Relaxed structures: Fm-3m TiN(100) on Pnma Ca2Ge(100)

10 cells of TiN(100) on 2 of Ca2Ge(100), with [021] along [001]; the film is strained by +1.9% and −4.9% in the plane and +0.7% along its normal. The learned potential PET-MAD placed the film on the substrate, for up to three pairs of terminations. DFT then relaxed up to 6 Å on each side of the interface, with the rest of the substrate held and the rest of the film rigid, and the same atoms of each slab alone.

The interface (48 Ca, 24 Ge, 60 N and 60 Ti atoms), relaxed in r2SCAN+rVV10:
192
Lattice="0 8.9986 0 -9.6456 0 0 0 0 48" pbc="T T F"
Ca -8.441 7.314 6.582
Ca -3.619 7.314 6.582
Ca -8.445 3.648 7.056
Ca -3.622 3.648 7.056
Ge -6.031 5.561 7.677
Ge -1.208 5.561 7.677
Ge -8.44 0.964 8.149
Ge -3.617 0.964 8.149
Ca -6.027 8.479 8.776
Ca -1.205 8.479 8.776
Ca -6.025 2.901 9.662
Ca -1.202 2.901 9.662
Ca -8.438 6.122 10.028
Ca -3.615 6.122 10.028
Ca -8.441 0.69 11.116
Ca -3.618 0.69 11.116
Ge -8.44 3.572 11.822
Ge -3.617 3.572 11.822
Ge -6.029 8.071 11.769
Ge -1.206 8.071 11.769
Ca -6.029 5.186 12.525
Ca -1.206 5.186 12.525
Ca -6.029 1.605 13.559
Ca -1.206 1.605 13.559
Ca -8.44 7.394 13.84
Ca -3.617 7.394 13.84
Ca -8.44 3.813 14.874
Ca -3.617 3.813 14.874
Ge -8.44 0.927 15.63
Ge -3.617 0.927 15.63
Ge -6.029 5.427 15.577
Ge -1.206 5.427 15.577
Ca -6.029 8.312 16.332
Ca -1.206 8.312 16.332
Ca -6.029 2.895 17.367
Ca -1.206 2.895 17.367
Ca -8.44 6.104 17.648
Ca -3.617 6.104 17.648
Ca -8.44 0.687 18.682
Ca -3.617 0.687 18.682
Ge -8.44 3.572 19.438
Ge -3.617 3.572 19.438
Ge -6.029 8.071 19.385
Ge -1.206 8.071 19.385
Ca -6.029 5.186 20.14
Ca -1.206 5.186 20.14
Ca -6.029 1.605 21.174
Ca -1.206 1.605 21.174
Ca -8.44 7.394 21.456
Ca -3.617 7.394 21.456
Ca -8.44 3.813 22.49
Ca -3.617 3.813 22.49
Ge -8.437 0.945 23.166
Ge -6.029 5.427 23.192
Ge -1.206 5.427 23.192
Ge -3.617 0.952 23.278
Ca -6.029 8.299 23.923
Ca -1.198 8.297 23.948
Ca -5.965 2.921 24.954
Ca -1.25 2.929 24.981
Ca -3.613 6.085 25.282
Ca -8.438 6.053 25.534
Ca -8.434 0.554 26.137
Ca -3.607 0.499 26.403
Ge -6.067 8.024 26.927
Ge -1.15 8.067 26.915
Ge -8.434 3.492 27.209
Ge -3.571 3.464 27.199
Ca -5.74 5.307 28.054
Ca -1.504 5.468 28.079
Ca -6.244 1.756 28.276
Ca -0.973 1.847 28.333
N -2.126 6.078 30.54
N -0.234 0.729 30.598
N -6.934 1.606 30.617
N -1.185 3.376 30.58
N -5.084 5.205 30.566
N -4.107 2.475 30.723
Ti -3.151 4.268 30.734
N -8.888 6.992 30.684
N -6.006 7.896 30.749
Ti -1.177 7.912 30.714
N -3.129 8.801 30.699
Ti -8.843 2.524 30.807
N -7.914 4.319 30.751
Ti -4.085 7.012 30.81
Ti -7.925 8.781 30.806
Ti -5.011 0.662 30.91
Ti -2.231 1.596 30.919
Ti -6.008 3.421 30.907
Ti -0.155 5.176 30.863
Ti -7.006 6.128 30.9
Ti -0.218 0.702 32.832
N -8.906 2.498 32.83
Ti -1.19 3.402 32.842
N -3.106 4.301 32.8
N -0.217 5.198 32.837
Ti -2.144 6.091 32.811
N -4.074 6.995 32.812
N -1.184 7.896 32.783
N -7.938 8.798 32.812
N -5.034 0.694 32.876
Ti -6.981 1.598 32.87
N -2.155 1.597 32.868
Ti -4.088 2.514 32.895
N -6.007 3.404 32.864
Ti -7.931 4.292 32.9
Ti -5.019 5.201 32.865
N -6.977 6.103 32.867
Ti -8.931 7.018 32.876
Ti -6.01 7.896 32.896
Ti -3.087 8.769 32.886
Ti -5.038 0.694 34.948
Ti -2.144 1.602 34.936
Ti -8.902 2.494 34.93
Ti -6.005 3.4 34.946
Ti -3.108 4.302 34.924
Ti -0.223 5.194 34.927
Ti -6.974 6.106 34.945
Ti -4.071 6.996 34.924
Ti -1.178 7.897 34.923
Ti -7.937 8.799 34.928
N -0.219 0.698 34.984
N -6.97 1.599 34.999
N -4.075 2.499 35.008
N -1.182 3.398 34.99
N -7.935 4.299 35.011
N -5.038 5.199 34.993
N -2.144 6.098 34.974
N -8.9 6.998 34.997
N -6.005 7.898 35.012
N -3.109 8.796 35.002
N -5.039 0.699 37.076
Ti -0.218 0.699 37.107
Ti -6.97 1.599 37.107
N -2.145 1.598 37.076
N -8.897 2.498 37.076
Ti -4.076 2.499 37.107
N -6.004 3.398 37.076
Ti -1.183 3.399 37.107
Ti -7.935 4.299 37.107
N -3.11 4.298 37.076
Ti -5.041 5.199 37.107
N -0.216 5.198 37.076
N -6.968 6.098 37.076
Ti -2.147 6.099 37.107
Ti -8.899 6.998 37.107
N -4.075 6.997 37.076
Ti -6.005 7.898 37.107
N -1.181 7.897 37.076
N -7.933 8.797 37.076
Ti -3.112 8.798 37.107
Ti -5.043 0.698 39.196
N -0.218 0.698 39.217
N -6.97 1.598 39.217
Ti -2.149 1.598 39.196
Ti -8.901 2.498 39.196
N -4.077 2.498 39.217
Ti -6.008 3.397 39.196
N -1.183 3.397 39.217
N -7.935 4.297 39.217
Ti -3.114 4.297 39.196
N -5.041 5.197 39.217
Ti -0.22 5.197 39.196
Ti -6.972 6.097 39.196
N -2.148 6.097 39.217
N -8.899 6.997 39.217
Ti -4.078 6.997 39.196
N -6.006 7.897 39.217
Ti -1.185 7.897 39.196
Ti -7.937 8.797 39.196
N -3.112 8.797 39.217
Ti -0.217 0.698 41.212
Ti -6.969 1.597 41.212
Ti -4.075 2.497 41.212
Ti -1.182 3.397 41.212
Ti -7.934 4.297 41.212
Ti -5.04 5.197 41.212
Ti -2.146 6.097 41.212
Ti -8.898 6.997 41.212
Ti -6.005 7.896 41.212
Ti -3.111 8.796 41.212
N -5.039 0.699 41.413
N -2.146 1.599 41.413
N -8.898 2.499 41.413
N -6.004 3.399 41.413
N -3.11 4.299 41.413
N -0.217 5.198 41.413
N -6.968 6.098 41.413
N -4.075 6.998 41.413
N -1.181 7.898 41.413
N -7.933 8.798 41.413

The strained slab of Fm-3m TiN(100) alone (60 N and 60 Ti atoms), relaxed in r2SCAN+rVV10:
120
Lattice="0 8.9986 0 -9.6456 0 0 0 0 24" pbc="T T F"
N -0.209 0.706 6.636
N -6.961 1.606 6.636
N -4.067 2.505 6.636
N -1.174 3.405 6.636
N -7.926 4.305 6.636
N -5.032 5.205 6.636
N -2.138 6.105 6.636
N -8.89 7.005 6.636
N -5.996 7.905 6.636
N -3.103 8.805 6.636
Ti -5.032 0.706 6.822
Ti -2.138 1.606 6.822
Ti -8.89 2.505 6.822
Ti -5.996 3.405 6.822
Ti -3.103 4.305 6.822
Ti -0.209 5.205 6.822
Ti -6.961 6.105 6.822
Ti -4.067 7.005 6.822
Ti -1.173 7.905 6.822
Ti -7.925 8.804 6.822
N -5.031 0.706 8.806
N -2.138 1.606 8.806
N -8.89 2.506 8.806
N -5.996 3.405 8.806
N -3.102 4.305 8.806
N -0.208 5.205 8.806
N -6.96 6.105 8.806
N -4.067 7.005 8.806
N -1.173 7.905 8.806
N -7.925 8.805 8.806
Ti -0.208 0.706 8.853
Ti -6.96 1.606 8.853
Ti -4.067 2.506 8.853
Ti -1.173 3.405 8.853
Ti -7.925 4.305 8.853
Ti -5.031 5.205 8.853
Ti -2.138 6.105 8.853
Ti -8.889 7.005 8.854
Ti -5.996 7.905 8.853
Ti -3.102 8.805 8.853
Ti -5.031 0.706 10.903
Ti -2.138 1.606 10.903
Ti -8.889 2.506 10.903
Ti -5.996 3.406 10.903
Ti -3.102 4.306 10.903
Ti -0.209 5.205 10.903
Ti -6.96 6.105 10.903
Ti -4.067 7.005 10.903
Ti -1.173 7.905 10.903
Ti -7.925 8.805 10.903
N -0.209 0.706 10.974
N -6.96 1.606 10.974
N -4.067 2.506 10.974
N -1.173 3.406 10.974
N -7.925 4.306 10.974
N -5.031 5.205 10.974
N -2.138 6.105 10.974
N -8.889 7.005 10.974
N -5.996 7.905 10.974
N -3.102 8.805 10.974
N -5.03 0.706 13.049
N -2.136 1.605 13.049
N -8.888 2.505 13.049
N -5.995 3.405 13.049
N -3.101 4.305 13.049
N -0.207 5.205 13.049
N -6.959 6.105 13.049
N -4.066 7.005 13.049
N -1.172 7.905 13.049
N -7.924 8.804 13.049
Ti -0.209 0.707 13.08
Ti -6.961 1.607 13.08
Ti -4.067 2.506 13.08
Ti -1.174 3.406 13.08
Ti -7.926 4.306 13.08
Ti -5.032 5.206 13.08
Ti -2.138 6.106 13.08
Ti -8.89 7.006 13.08
Ti -5.996 7.905 13.08
Ti -3.103 8.805 13.08
Ti -5.034 0.705 15.169
N -0.209 0.705 15.19
N -6.961 1.605 15.19
Ti -2.14 1.605 15.169
Ti -8.892 2.505 15.169
N -4.068 2.505 15.19
Ti -5.998 3.405 15.169
N -1.174 3.405 15.19
N -7.926 4.304 15.19
Ti -3.105 4.304 15.169
N -5.032 5.204 15.19
Ti -0.211 5.204 15.169
Ti -6.963 6.104 15.169
N -2.139 6.104 15.19
N -8.89 7.004 15.19
Ti -4.069 7.004 15.169
N -5.997 7.904 15.19
Ti -1.176 7.904 15.169
Ti -7.928 8.804 15.169
N -3.103 8.804 15.19
Ti -0.208 0.705 17.186
Ti -6.96 1.605 17.186
Ti -4.066 2.505 17.186
Ti -1.173 3.404 17.186
Ti -7.925 4.304 17.186
Ti -5.031 5.204 17.186
Ti -2.137 6.104 17.186
Ti -8.889 7.004 17.186
Ti -5.996 7.904 17.186
Ti -3.102 8.803 17.186
N -5.03 0.706 17.386
N -2.137 1.606 17.386
N -8.889 2.506 17.386
N -5.995 3.406 17.386
N -3.101 4.306 17.386
N -0.208 5.206 17.386
N -6.96 6.106 17.386
N -4.066 7.005 17.386
N -1.172 7.905 17.386
N -7.924 8.805 17.386
